Relaxed structures from a DFT study of the aqueous cleavage of the Si-O bond of Si(CH3)3-OSiH3 (a cluster model of a low-k organosilicate) by water (helped by acetic acid); 3 further explicit waters

They can include metastable forms and fragments. Learned potentials proposed many of the starting structures.

The reactants' complex (5 C, 24 H, 7 O and 2 Si atoms, singlet), relaxed in B3LYP-D4 in a continuum of water:
38
pbc="F F F"
C 0.873 0.556 -2.969
Si 1.645 0.952 -1.321
C 2.628 2.534 -1.41
C 2.685 -0.458 -0.696
O 0.412 1.187 -0.193
Si -0.952 2.106 -0.06
O 1.21 0.176 2.346
C -2.345 -1.427 -2.065
C -1.815 -1.571 -0.668
O -0.642 -2.16 -0.589
O -2.422 -1.144 0.316
O 0.401 -2.365 1.774
O -0.984 0.518 4.006
O -2.07 -1.776 2.945
H 0.186 1.356 -3.293
H 1.659 0.455 -3.736
H 0.309 -0.387 -2.93
H 3.465 2.428 -2.121
H 3.049 2.794 -0.424
H 2 3.374 -1.748
H 3.502 -0.659 -1.409
H 3.138 -0.225 0.281
H 2.09 -1.378 -0.592
H -0.617 3.544 -0.213
H -1.524 1.875 1.285
H -1.936 1.732 -1.102
H 0.462 0.385 2.954
H 0.958 0.578 1.49
H -1.959 -2.214 -2.725
H -2.004 -0.454 -2.454
H -3.443 -1.426 -2.053
H -0.271 -2.207 0.366
H -0.382 -2.415 2.36
H 0.787 -1.474 1.986
H -1.511 1.269 3.693
H -1.467 -0.281 3.682
H -2.853 -2.232 3.288
H -2.264 -1.566 1.999

The products' complex (5 C, 24 H, 7 O and 2 Si atoms, singlet), relaxed in B3LYP-D4 in a continuum of water:
38
pbc="F F F"
C 2.196 2.332 0.675
Si 0.52 1.636 1.08
C -0.833 2.906 0.919
C 0.473 0.806 2.748
O 0.443 0.801 -2.73
Si 1.878 0.547 -3.516
O -1.571 -1.198 -2.624
C -2.993 -1.71 2.253
C -2.188 -1.798 0.991
O -2.125 -0.863 0.182
O -1.529 -2.92 0.835
O 2.103 -1.581 -0.476
O -0.06 -3.09 -1.271
O 0.278 0.442 -0.1
H 2.21 2.751 -0.344
H 2.464 3.137 1.379
H 2.972 1.552 0.737
H -1.823 2.449 1.081
H -0.703 3.708 1.665
H -0.826 3.366 -0.083
H -0.503 0.319 2.914
H 0.627 1.541 3.555
H 1.258 0.037 2.829
H 2.155 -0.903 -3.68
H 1.747 1.168 -4.854
H 3.002 1.17 -2.773
H -1.878 -1.022 -1.712
H -0.923 -0.483 -2.798
H -3.315 -2.701 2.597
H -2.342 -1.268 3.028
H -3.852 -1.043 2.109
H 0.428 0.728 -1.736
H 2.45 -1.884 0.376
H 1.514 -0.821 -0.258
H -0.515 -2.485 -1.905
H 0.776 -2.62 -1.03
H -0.951 -2.943 -0.021
H -0.565 -0.063 -0.04
